Relaxed structures from a DFT study of Al(Me-amd)(CH3)2 adsorbed on Al/Co-terminated CoAl(110)

They can include metastable forms and reference structures, such as a clean host or a free molecule. Learned potentials proposed many of the starting structures, and made any amorphous part.

A slab (Al33C6Co32H15N2), relaxed in rev-vdW-DF2 with the first 32 atoms held:
88
Lattice="9.8332 0 0 -3.2777 9.2708 0 0 0 25" pbc="T T F"
Al 0 0 6
Co 2.458 0 6
Al 4.917 0 6
Co 7.375 0 6
Co -0.819 2.318 6
Al 1.639 2.318 6
Co 4.097 2.318 6
Al 6.555 2.318 6
Al -1.639 4.635 6
Co 0.819 4.635 6
Al 3.278 4.635 6
Co 5.736 4.635 6
Co -2.458 6.953 6
Al 0 6.953 6
Co 2.458 6.953 6
Al 4.917 6.953 6
Co 0.819 1.159 8.007
Al 3.278 1.159 8.007
Co 5.736 1.159 8.007
Al 8.194 1.159 8.007
Al 0 3.477 8.007
Co 2.458 3.477 8.007
Al 4.917 3.477 8.007
Co 7.375 3.477 8.007
Co -0.819 5.794 8.007
Al 1.639 5.794 8.007
Co 4.097 5.794 8.007
Al 6.555 5.794 8.007
Al -1.639 8.112 8.007
Co 0.819 8.112 8.007
Al 3.278 8.112 8.007
Co 5.736 8.112 8.007
Al 0.004 0.004 9.993
Al 1.648 2.317 10.008
Co 4.1 2.317 9.98
Al 6.552 2.306 10.012
Co 9.006 2.322 9.996
Al -1.637 4.645 10.032
Al 3.282 4.635 10.003
Co 5.761 4.64 10.033
Co 0.806 4.653 10.013
Co 2.458 6.949 9.994
Al 4.908 6.947 10.008
Co -0.817 9.255 10.013
Al 1.646 9.27 9.988
Co 4.098 9.263 9.977
Co -2.449 6.947 10.051
Al -0.009 6.942 10.064
Co 0.829 1.144 11.916
Co 5.724 1.116 11.923
Co 7.428 3.406 11.943
Co 2.487 3.487 11.934
Co 4.095 5.758 11.93
Co 0.897 8.145 11.915
Co 5.753 8.133 11.915
Al 8.19 1.101 12.096
Al 3.284 1.185 12.095
Al 0.082 3.418 12.061
Al 4.917 3.449 12.08
Co -0.776 5.688 12.143
Al 1.672 5.8 12.129
Al 6.5 5.876 12.186
Al -1.618 8.138 12.186
Al 3.336 8.094 12.153
N 7.772 5.493 13.689
H 7.05 3.459 13.76
C -1.14 6.391 14.194
N -1.548 7.753 14.213
Al 6.28 8.205 14.342
C 7.607 4.214 14.391
H 0.379 8.621 14.583
H -1.291 3.753 14.729
H 2.259 0.42 14.814
H 0.256 1.517 14.803
H 0.248 4.939 15.02
H 5.135 5.888 15.002
C -0.662 8.663 14.958
C -0.144 5.939 15.232
C 9.498 0.711 15.27
H 8.446 1.052 15.293
H 6.933 4.363 15.256
H 0.714 6.62 15.276
C 5.397 6.836 15.498
H 4.45 7.272 15.865
H -0.669 8.443 16.038
H -0.622 5.929 16.231
H -0.008 0.613 16.322
H 6.008 6.607 16.392

A slab (Al33C6Co32H15N2), relaxed in rev-vdW-DF2 with the first 32 atoms held:
88
Lattice="9.8332 0 0 -3.2777 9.2708 0 0 0 25" pbc="T T F"
Al 0 0 6
Co 2.458 0 6
Al 4.917 0 6
Co 7.375 0 6
Co -0.819 2.318 6
Al 1.639 2.318 6
Co 4.097 2.318 6
Al 6.555 2.318 6
Al -1.639 4.635 6
Co 0.819 4.635 6
Al 3.278 4.635 6
Co 5.736 4.635 6
Co -2.458 6.953 6
Al 0 6.953 6
Co 2.458 6.953 6
Al 4.917 6.953 6
Co 0.819 1.159 8.007
Al 3.278 1.159 8.007
Co 5.736 1.159 8.007
Al 8.194 1.159 8.007
Al 0 3.477 8.007
Co 2.458 3.477 8.007
Al 4.917 3.477 8.007
Co 7.375 3.477 8.007
Co -0.819 5.794 8.007
Al 1.639 5.794 8.007
Co 4.097 5.794 8.007
Al 6.555 5.794 8.007
Al -1.639 8.112 8.007
Co 0.819 8.112 8.007
Al 3.278 8.112 8.007
Co 5.736 8.112 8.007
Al 0.008 0.013 9.983
Co 2.46 0.004 9.997
Al 4.92 0 10.008
Al 1.628 2.312 10.018
Co 4.083 2.32 9.995
Al 6.55 2.309 10.01
Co 9.008 2.316 9.988
Co 0.824 4.63 9.985
Al 3.286 4.639 10.034
Al 8.192 4.636 10.001
Co 5.734 4.652 10.036
Co 2.483 6.943 10.009
Co 7.36 6.946 10.014
Al -0.002 6.961 10.006
Co 4.1 9.265 9.993
Al 4.913 6.939 10.084
Co 0.784 1.145 11.94
Co 5.713 1.14 11.94
Co 2.421 3.473 11.932
Co 7.36 3.493 11.909
Co -0.839 5.796 11.907
Co 0.83 8.14 11.934
Co 5.775 8.211 11.933
Al 1.574 5.837 12.046
Al 3.254 1.159 12.135
Al 8.153 1.179 12.148
Al 4.939 3.431 12.069
Al -0.033 3.47 12.097
Co 4.025 5.728 12.127
Al -1.627 8.11 12.108
Al 3.312 8.115 12.141
Al 6.535 5.853 12.311
H 2.483 3.903 13.901
N 4.192 5.157 14.042
N 6.372 5.906 14.338
Al 5.986 8.056 14.335
H -1.368 5.996 14.443
C 2.998 4.554 14.648
C 5.225 5.338 14.848
H 2.273 5.33 14.951
C 7.633 5.613 15.058
H 3.426 7.731 15.058
H -1.294 8.527 15.05
H 7.778 4.526 15.169
H 0.894 0.623 15.311
C 4.32 8.262 15.425
C -2.311 8.793 15.383
H 7.332 0.063 15.457
H 3.223 3.9 15.501
H -2.143 6.106 16.039
C 5.181 4.955 16.305
H 5.296 3.865 16.428
H 4.498 7.947 16.47
H -2.392 8.532 16.454
H 4.232 5.253 16.765
H 5.99 5.44 16.859

A slab (Al33C6Co32H15N2), relaxed in rev-vdW-DF2 with the first 32 atoms held:
88
Lattice="9.8332 0 0 -3.2777 9.2708 0 0 0 25" pbc="T T F"
Al 0 0 6
Co 2.458 0 6
Al 4.917 0 6
Co 7.375 0 6
Co -0.819 2.318 6
Al 1.639 2.318 6
Co 4.097 2.318 6
Al 6.555 2.318 6
Al -1.639 4.635 6
Co 0.819 4.635 6
Al 3.278 4.635 6
Co 5.736 4.635 6
Co -2.458 6.953 6
Al 0 6.953 6
Co 2.458 6.953 6
Al 4.917 6.953 6
Co 0.819 1.159 8.007
Al 3.278 1.159 8.007
Co 5.736 1.159 8.007
Al 8.194 1.159 8.007
Al 0 3.477 8.007
Co 2.458 3.477 8.007
Al 4.917 3.477 8.007
Co 7.375 3.477 8.007
Co -0.819 5.794 8.007
Al 1.639 5.794 8.007
Co 4.097 5.794 8.007
Al 6.555 5.794 8.007
Al -1.639 8.112 8.007
Co 0.819 8.112 8.007
Al 3.278 8.112 8.007
Co 5.736 8.112 8.007
Al 0.003 0.005 9.993
Al 4.925 0.005 10.032
Al 1.635 2.326 10.008
Co 4.118 2.311 10.013
Co 8.998 2.315 10.013
Co 0.818 4.638 9.98
Al 3.275 4.639 10.003
Co 5.732 4.634 9.994
Al 8.191 4.642 9.987
Al -0.01 6.946 10.013
Al 4.914 6.943 10.009
Co 2.454 6.979 10.033
Co 7.367 6.951 9.977
Co -0.813 9.265 9.996
Co 7.367 0.007 10.051
Al 6.548 2.305 10.064
Co 0.802 1.162 11.917
Co 2.46 3.507 11.934
Co 7.38 3.561 11.914
Co -0.856 5.768 11.924
Co 4.063 5.779 11.93
Co 0.736 8.139 11.943
Co 5.752 8.137 11.916
Al 3.195 1.217 12.061
Co 5.622 1.164 12.143
Al 0.023 3.49 12.095
Al 4.912 3.509 12.129
Al 1.613 5.786 12.08
Al -1.692 8.087 12.097
Al 8.211 1.189 12.185
Al 6.518 5.844 12.153
Al 3.375 8.087 12.186
N 2.589 9.158 13.689
H 0.912 7.799 13.759
C 6.405 1.056 14.194
N 7.824 1.129 14.214
Al 5.648 8.665 14.341
C 1.439 8.575 14.391
H 7.992 3.237 14.578
H 3.97 0.031 14.729
H 1.347 0.767 14.798
H -0.363 2.282 14.813
H 4.57 1.877 15.018
C 8.382 2.272 14.956
H 3.853 6.809 15.006
C 5.644 1.844 15.231
H 5.996 2.881 15.274
H 1.804 7.989 15.256
H -1.817 8.337 15.298
C -2.492 9.213 15.268
C 4.66 7.371 15.499
H 5.391 6.624 15.859
H 8.176 2.194 16.037
H 5.795 1.392 16.231
H 0.58 0.224 16.318
H 4.246 7.867 16.397

A slab (Al33C6Co32H15N2), relaxed in rev-vdW-DF2 with the first 32 atoms held:
88
Lattice="9.8332 0 0 -3.2777 9.2708 0 0 0 25" pbc="T T F"
Al 0 0 6
Co 2.458 0 6
Al 4.917 0 6
Co 7.375 0 6
Co -0.819 2.318 6
Al 1.639 2.318 6
Co 4.097 2.318 6
Al 6.555 2.318 6
Al -1.639 4.635 6
Co 0.819 4.635 6
Al 3.278 4.635 6
Co 5.736 4.635 6
Co -2.458 6.953 6
Al 0 6.953 6
Co 2.458 6.953 6
Al 4.917 6.953 6
Co 0.819 1.159 8.007
Al 3.278 1.159 8.007
Co 5.736 1.159 8.007
Al 8.194 1.159 8.007
Al 0 3.477 8.007
Co 2.458 3.477 8.007
Al 4.917 3.477 8.007
Co 7.375 3.477 8.007
Co -0.819 5.794 8.007
Al 1.639 5.794 8.007
Co 4.097 5.794 8.007
Al 6.555 5.794 8.007
Al -1.639 8.112 8.007
Co 0.819 8.112 8.007
Al 3.278 8.112 8.007
Co 5.736 8.112 8.007
Co 7.371 0.001 9.996
Al 9.828 0.001 10.014
Al 1.638 2.311 10
Co 4.111 2.325 10.026
Co 8.988 2.33 10.003
Co 0.82 4.642 9.982
Al 3.282 4.63 10.012
Co 5.744 4.615 10.024
Al 8.188 4.634 10.048
Co 2.471 6.946 9.988
Co -2.452 6.955 9.998
Al 0.01 6.96 10.006
Al 4.926 6.961 10.006
Co -0.829 9.266 9.984
Al 1.633 9.26 10.002
Al 6.555 2.328 10.074
Co 5.713 1.083 11.927
Co 0.805 1.157 11.928
Co 2.458 3.46 11.91
Co -0.772 5.834 11.927
Co 4.13 5.792 11.934
Co 0.827 8.101 11.938
Co 5.743 8.12 11.942
Al 0.04 3.477 12.035
Al 3.253 1.125 12.085
Al 8.187 1.14 12.107
Co 7.405 3.492 12.145
Al 1.688 5.799 12.134
Al 6.56 5.81 12.075
Al -1.629 8.127 12.148
Al 3.281 8.067 12.153
Al 4.913 3.473 12.308
N 7.324 3.553 14.129
N 5.014 3.407 14.331
H -0.773 4.712 14.312
Al 4.483 5.583 14.323
H 2.978 2.923 14.47
H -0.554 3.007 14.795
C -1.252 3.864 14.829
C 6.272 3.3 14.882
H 7.042 6.29 14.881
H 4.058 1.622 15.02
C 3.909 2.716 15.024
H 2.01 5.097 15.174
C 6.027 6.415 15.292
H 5.836 7.504 15.303
C 2.873 5.7 15.498
H 2.541 6.754 15.509
H -1.406 4.173 15.872
H 3.77 3.068 16.056
C 6.381 2.894 16.328
H 6.05 6.082 16.346
H 5.775 1.992 16.492
H 3.11 5.426 16.543
H 7.406 2.659 16.622
H 5.987 3.677 16.996

A slab (Al33C6Co32H15N2), relaxed in rev-vdW-DF2 with the first 32 atoms held:
88
Lattice="9.8332 0 0 -3.2777 9.2708 0 0 0 25" pbc="T T F"
Al 0 0 6
Co 2.458 0 6
Al 4.917 0 6
Co 7.375 0 6
Co -0.819 2.318 6
Al 1.639 2.318 6
Co 4.097 2.318 6
Al 6.555 2.318 6
Al -1.639 4.635 6
Co 0.819 4.635 6
Al 3.278 4.635 6
Co 5.736 4.635 6
Co -2.458 6.953 6
Al 0 6.953 6
Co 2.458 6.953 6
Al 4.917 6.953 6
Co 0.819 1.159 8.007
Al 3.278 1.159 8.007
Co 5.736 1.159 8.007
Al 8.194 1.159 8.007
Al 0 3.477 8.007
Co 2.458 3.477 8.007
Al 4.917 3.477 8.007
Co 7.375 3.477 8.007
Co -0.819 5.794 8.007
Al 1.639 5.794 8.007
Co 4.097 5.794 8.007
Al 6.555 5.794 8.007
Al -1.639 8.112 8.007
Co 0.819 8.112 8.007
Al 3.278 8.112 8.007
Co 5.736 8.112 8.007
Co 2.453 0.013 9.982
Al 4.915 0.001 9.998
Co -0.808 2.317 9.975
Al 1.643 2.325 10.012
Co 4.088 2.327 9.989
Al 6.559 2.312 9.995
Co 0.835 4.623 9.983
Al 3.282 4.639 10.008
Al 8.192 4.635 9.994
Co 5.729 4.658 10.026
Co 2.471 6.941 9.992
Al -0.008 6.962 9.993
Co 4.121 9.243 10.023
Al 6.554 9.268 10.036
Al 4.913 6.943 10.133
Co 7.323 6.957 10.068
Co 5.736 1.132 11.92
Co 0.834 1.204 11.928
Co 7.39 3.482 11.907
Co -0.835 5.786 11.889
Co 0.804 8.148 11.926
Al 8.172 1.22 12.026
Al 4.995 3.419 12.038
Co 2.482 3.523 12.004
Al 1.526 5.854 12.047
Al -1.594 8.116 12.028
Al 3.298 1.175 12.094
Al -0.005 3.504 12.1
Co 3.928 5.676 12.147
Al 3.219 8.09 12.061
Co 5.802 8.206 12.24
Al 6.561 5.729 12.299
H 2.562 3.448 13.62
C 3.242 4.471 13.728
C 6.645 7.765 14.117
N 6.463 6.301 14.211
N 5.376 8.363 14.178
Al 4.501 6.612 14.271
H 4.021 4.024 14.383
H 2.558 4.994 14.421
H 1.311 0.181 14.724
H 9.112 1.121 14.7
H -1.09 7.908 14.693
H 7.392 0.654 14.767
C -2.059 8.375 14.921
C 8.417 0.304 14.959
H 6.949 4.499 15.139
H -1.531 5.64 15.085
C 7.213 5.564 15.239
H 8.517 0.076 16.035
H -2.264 8.23 15.998
C 3.711 6.522 16.085
H 2.652 6.833 16.075
H 6.959 5.897 16.261
H 3.749 5.514 16.526
H 4.239 7.201 16.775

A slab (Al33C6Co32H15N2), relaxed in rev-vdW-DF2 with the first 32 atoms held:
88
Lattice="9.8332 0 0 -3.2777 9.2708 0 0 0 25" pbc="T T F"
Al 0 0 6
Co 2.458 0 6
Al 4.917 0 6
Co 7.375 0 6
Co -0.819 2.318 6
Al 1.639 2.318 6
Co 4.097 2.318 6
Al 6.555 2.318 6
Al -1.639 4.635 6
Co 0.819 4.635 6
Al 3.278 4.635 6
Co 5.736 4.635 6
Co -2.458 6.953 6
Al 0 6.953 6
Co 2.458 6.953 6
Al 4.917 6.953 6
Co 0.819 1.159 8.007
Al 3.278 1.159 8.007
Co 5.736 1.159 8.007
Al 8.194 1.159 8.007
Al 0 3.477 8.007
Co 2.458 3.477 8.007
Al 4.917 3.477 8.007
Co 7.375 3.477 8.007
Co -0.819 5.794 8.007
Al 1.639 5.794 8.007
Co 4.097 5.794 8.007
Al 6.555 5.794 8.007
Al -1.639 8.112 8.007
Co 0.819 8.112 8.007
Al 3.278 8.112 8.007
Co 5.736 8.112 8.007
Co 7.344 0.008 10.015
Al 9.822 0.005 10.004
Al 1.633 2.32 9.999
Co 4.11 2.293 10.012
Al 6.548 2.307 10.044
Co 9.003 2.329 9.99
Al -1.629 4.645 10.034
Co 0.81 4.647 9.996
Al 3.289 4.63 10.004
Co 5.754 4.63 9.988
Co -2.445 6.947 9.995
Al 4.922 6.949 10.005
Al 0.008 6.96 10.018
Co 2.45 6.963 10
Co -0.807 9.264 9.992
Al 1.634 9.264 10.09
Co 0.815 1.182 11.923
Co 2.47 3.444 11.92
Co 7.395 3.485 11.947
Co 4.137 5.79 11.934
Co 5.726 8.097 11.931
Al 4.899 3.505 12.047
Co -0.754 5.868 12.034
Al -1.713 8.174 12.038
Al 3.232 1.134 12.084
Al 8.236 1.133 12.059
Al 0.029 3.489 12.107
Al 1.739 5.726 12.054
Al 6.573 5.809 12.111
Co 0.763 7.997 12.148
Al 3.296 8.064 12.08
Co 5.745 1.162 12.18
H -0.755 5.973 13.699
C -0.054 6.95 13.765
Al 1.599 9.035 14.167
N 5.634 1.678 14.319
H 7.197 3.148 14.329
H 0.722 6.537 14.435
H -0.715 7.558 14.418
H 7.681 1.481 14.741
N 3.564 1.065 14.88
C 6.88 2.225 14.863
H 1.579 0.424 15.004
C 4.475 2.021 14.965
H 3.415 3.834 15.148
H 1.78 2.169 15.205
C 2.232 1.192 15.441
H 2.914 7.133 15.376
H 5.122 3.978 15.616
C 4.248 3.321 15.664
C 2.427 8.071 15.689
H 6.79 2.449 15.94
H 3.199 8.693 16.172
H 2.256 1.058 16.538
H 1.678 7.82 16.459
H 3.951 3.169 16.714
